Relaxed structures from a DFT study of the reaction H* + H* → H2(g) (recombinative desorption) at the two atoms of one dimer (Ge-H and Ge-H) on otherwise clean Ge0.875Sn0.125(001)-2×1, strained to the lattice of Ge (−1.9%)

They can include metastable forms and reference structures, such as a clean host or a free molecule. Learned potentials proposed many of the starting structures, and made any amorphous part.

A slab (Ge99H34Sn13), relaxed in r2SCAN+rVV10 with the first 64 atoms held:
146
Lattice="16.001 0 0 0 16.001 0 0 0 25" pbc="T T F"
H 14.001 0.708 6
H 14.001 3.292 6
H 14.001 4.708 6
H 14.001 7.292 6
H 2 0.843 6.119
H 6 0.843 6.119
H 10.001 0.843 6.119
H 2 3.157 6.119
H 6 3.157 6.119
H 10.001 3.157 6.119
H 2 4.844 6.119
H 6 4.844 6.119
H 10.001 4.844 6.119
H 2 7.157 6.119
H 6 7.157 6.119
H 10.001 7.157 6.119
H 2 8.844 6.119
H 6 8.844 6.119
H 10.001 8.844 6.119
H 14.001 8.844 6.119
H 2 11.157 6.119
H 6 11.157 6.119
H 10.001 11.157 6.119
H 14.001 11.157 6.119
H 2 12.844 6.119
H 6 12.844 6.119
H 10.001 12.844 6.119
H 14.001 12.844 6.119
H 2 15.158 6.119
H 6 15.158 6.119
H 10.001 15.158 6.119
H 14.001 15.158 6.119
Ge 2 2 7.136
Ge 6 2 7.136
Ge 10.001 2 7.136
Sn 14.001 2 7.136
Ge 2 6 7.136
Ge 6 6 7.136
Ge 10.001 6 7.136
Sn 14.001 6 7.136
Ge 2 10.001 7.136
Ge 6 10.001 7.136
Ge 10.001 10.001 7.136
Ge 14.001 10.001 7.136
Ge 2 14.001 7.136
Ge 6 14.001 7.136
Ge 10.001 14.001 7.136
Ge 14.001 14.001 7.136
Ge 0 2 8.596
Sn 4 2 8.596
Ge 8.001 2 8.596
Ge 12.001 2 8.596
Sn 0 6 8.596
Ge 4 6 8.596
Ge 8.001 6 8.596
Ge 12.001 6 8.596
Ge 0 10.001 8.596
Ge 4 10.001 8.596
Ge 8.001 10.001 8.596
Ge 12.001 10.001 8.596
Ge 0 14.001 8.596
Ge 4 14.001 8.596
Ge 8.001 14.001 8.596
Ge 12.001 14.001 8.596
Ge 7.978 0.006 10.037
Ge 12.008 0.001 10.023
Ge 7.909 3.999 9.996
Ge 12.116 3.989 9.998
Ge 3.984 7.996 10.001
Ge 11.956 8.006 9.98
Ge 4.045 12.007 9.998
Ge 8.004 12.005 9.99
Ge 12.055 11.999 10.031
Ge 15.99 12.001 10.015
Ge 15.91 15.999 10.02
Ge 0.014 3.898 10.115
Ge 4.029 4.097 10.116
Ge 0.045 8.108 10.082
Sn 7.945 7.992 10.198
Sn 4.01 15.9 10.297
Ge 2.028 8.02 11.426
Ge 2.024 11.99 11.373
Ge 10.017 11.971 11.367
Ge 10 15.968 11.381
Ge 13.954 0.002 11.537
Ge 14.031 3.888 11.54
Ge 2.015 3.999 11.456
Sn 10.027 3.998 11.499
Ge 14.037 12.041 11.541
Ge 6.041 12.09 11.473
Ge 6.007 4.02 11.577
Ge 5.807 7.932 11.639
Ge 10.118 8.012 11.553
Sn 13.965 8.113 11.608
Ge 1.778 15.964 11.56
Ge 6.151 15.994 11.726
Ge 10.008 13.963 12.74
Ge 1.955 6.014 12.825
Ge 2.018 10.015 12.819
Ge 10.141 10.051 12.845
Ge 10.03 1.835 12.941
Ge 1.959 2.015 12.872
Ge 1.953 13.918 12.88
Ge 10.088 6.085 13.011
Ge 13.998 14.025 12.984
Ge 5.965 2.044 13.066
Ge 13.992 1.959 13.053
Ge 5.878 5.97 13.096
Sn 5.977 10.059 13.139
Ge 6.076 13.964 13.103
Sn 13.986 5.89 13.231
Ge 14.011 10.189 13.169
Ge 11.915 13.939 14.31
Ge 3.906 2.216 14.394
Ge 3.828 5.885 14.432
Ge 0.122 9.938 14.404
Ge 3.938 13.778 14.393
Ge 8.17 14.083 14.423
Ge 0.042 1.916 14.46
Ge 11.978 2.15 14.5
Ge 8.255 10.027 14.451
Ge 11.948 10.215 14.492
Ge 15.992 14.143 14.46
Ge 0.193 6.139 14.555
Ge 3.797 10.186 14.565
Sn 8.022 1.771 14.69
Ge 11.841 5.964 14.689
Sn 8.016 6.123 14.656
Ge 11.049 0.028 15.249
Ge 1.049 3.985 15.303
Ge 2.959 8.024 15.263
Ge 0.954 12.075 15.268
Ge 9.205 12.08 15.267
Sn 2.959 15.997 15.375
Ge 9.169 3.942 15.533
Ge 11.438 8.143 15.756
Ge 8.958 8.22 15.902
Ge 0.34 0.022 16.102
Ge 3.439 4.022 16.061
Ge 0.604 8.082 16.087
Ge 3.324 12.059 16.137
Ge 11.558 12.139 16.069
Ge 11.537 3.989 16.189
Ge 8.721 15.725 16.256
H 11.968 8.221 17.2
H 8.406 8.408 17.323

A slab (Ge99H34Sn13), relaxed in r2SCAN+rVV10 with the first 64 atoms held:
146
Lattice="16.001 0 0 0 16.001 0 0 0 25" pbc="T T F"
H 14.001 0.708 6
H 14.001 3.292 6
H 14.001 4.708 6
H 14.001 7.292 6
H 2 0.843 6.119
H 6 0.843 6.119
H 10.001 0.843 6.119
H 2 3.157 6.119
H 6 3.157 6.119
H 10.001 3.157 6.119
H 2 4.844 6.119
H 6 4.844 6.119
H 10.001 4.844 6.119
H 2 7.157 6.119
H 6 7.157 6.119
H 10.001 7.157 6.119
H 2 8.844 6.119
H 6 8.844 6.119
H 10.001 8.844 6.119
H 14.001 8.844 6.119
H 2 11.157 6.119
H 6 11.157 6.119
H 10.001 11.157 6.119
H 14.001 11.157 6.119
H 2 12.844 6.119
H 6 12.844 6.119
H 10.001 12.844 6.119
H 14.001 12.844 6.119
H 2 15.158 6.119
H 6 15.158 6.119
H 10.001 15.158 6.119
H 14.001 15.158 6.119
Ge 2 2 7.136
Ge 6 2 7.136
Ge 10.001 2 7.136
Sn 14.001 2 7.136
Ge 2 6 7.136
Ge 6 6 7.136
Ge 10.001 6 7.136
Sn 14.001 6 7.136
Ge 2 10.001 7.136
Ge 6 10.001 7.136
Ge 10.001 10.001 7.136
Ge 14.001 10.001 7.136
Ge 2 14.001 7.136
Ge 6 14.001 7.136
Ge 10.001 14.001 7.136
Ge 14.001 14.001 7.136
Ge 0 2 8.596
Sn 4 2 8.596
Ge 8.001 2 8.596
Ge 12.001 2 8.596
Sn 0 6 8.596
Ge 4 6 8.596
Ge 8.001 6 8.596
Ge 12.001 6 8.596
Ge 0 10.001 8.596
Ge 4 10.001 8.596
Ge 8.001 10.001 8.596
Ge 12.001 10.001 8.596
Ge 0 14.001 8.596
Ge 4 14.001 8.596
Ge 8.001 14.001 8.596
Ge 12.001 14.001 8.596
Ge 8.018 0.004 10.028
Ge 12.049 0.005 10.032
Ge 15.941 0 10.005
Ge 7.839 4.004 9.993
Ge 12.038 3.983 10.002
Ge 4.044 7.999 10.019
Ge 11.999 8.006 9.988
Ge 4.02 12.007 9.998
Ge 7.985 12.003 10.005
Ge 12.043 11.994 10.01
Ge 15.972 12.001 10.02
Ge 15.958 3.899 10.121
Ge 3.958 4.102 10.114
Ge 0.12 8.109 10.08
Sn 7.995 7.989 10.202
Sn 4.087 15.906 10.284
Ge 10.026 11.945 11.351
Ge 1.993 12.026 11.385
Ge 10.037 15.934 11.378
Ge 1.843 -0.001 11.494
Ge 14.007 -0.001 11.543
Sn 9.931 3.945 11.506
Ge 13.953 3.865 11.529
Ge 1.943 4.015 11.476
Ge 2.095 8.046 11.452
Ge 13.999 12.046 11.527
Ge 6 12.089 11.482
Ge 5.924 4.046 11.572
Ge 10.174 8.006 11.567
Sn 14.039 8.101 11.591
Ge 6.222 0 11.734
Ge 5.875 7.942 11.661
Ge 10.018 13.924 12.724
Ge 2.039 10.06 12.847
Ge 1.94 14.003 12.841
Ge 1.921 1.999 12.854
Ge 1.963 6.031 12.86
Ge 10.089 10.05 12.862
Ge 9.978 1.778 12.965
Ge 5.913 2.06 13.038
Ge 10.057 6.055 12.994
Ge 14.003 14.012 12.983
Ge 13.957 1.953 13.061
Ge 5.909 5.976 13.126
Ge 14.043 10.176 13.139
Ge 6.066 13.97 13.096
Sn 14.013 5.875 13.204
Sn 6.033 10.074 13.174
Ge 11.928 14.156 14.307
Ge 3.862 1.888 14.38
Ge 0.018 2.127 14.441
Ge 0.131 10.169 14.439
Ge 0.016 13.855 14.418
Ge 8.187 13.869 14.366
Ge 3.913 14.072 14.366
Ge 11.915 1.827 14.476
Ge 3.855 6.136 14.459
Ge 11.988 10.049 14.461
Ge 8.291 10.219 14.52
Ge 0.19 5.836 14.604
Ge 3.845 9.89 14.584
Sn 7.925 2.199 14.739
Sn 8.06 6.036 14.682
Ge 11.872 6.02 14.66
Ge 2.991 3.994 15.221
Ge 1.002 8.022 15.288
Ge 2.932 12.018 15.256
Ge 11.011 12.117 15.267
Ge 0.853 15.981 15.257
Ge 9.06 15.952 15.285
Ge 10.925 3.908 15.395
Ge 11.269 8.108 15.803
Ge 8.791 8.257 15.855
Ge 0.666 3.92 16.134
Ge 3.356 7.979 16.114
Ge 0.555 12.03 16.089
Ge 8.666 12.121 16.101
Ge 11.479 15.912 16.061
Sn 3.415 15.972 16.26
Ge 8.685 4.085 16.43
H 11.92 8.18 17.194
H 8.366 8.411 17.326
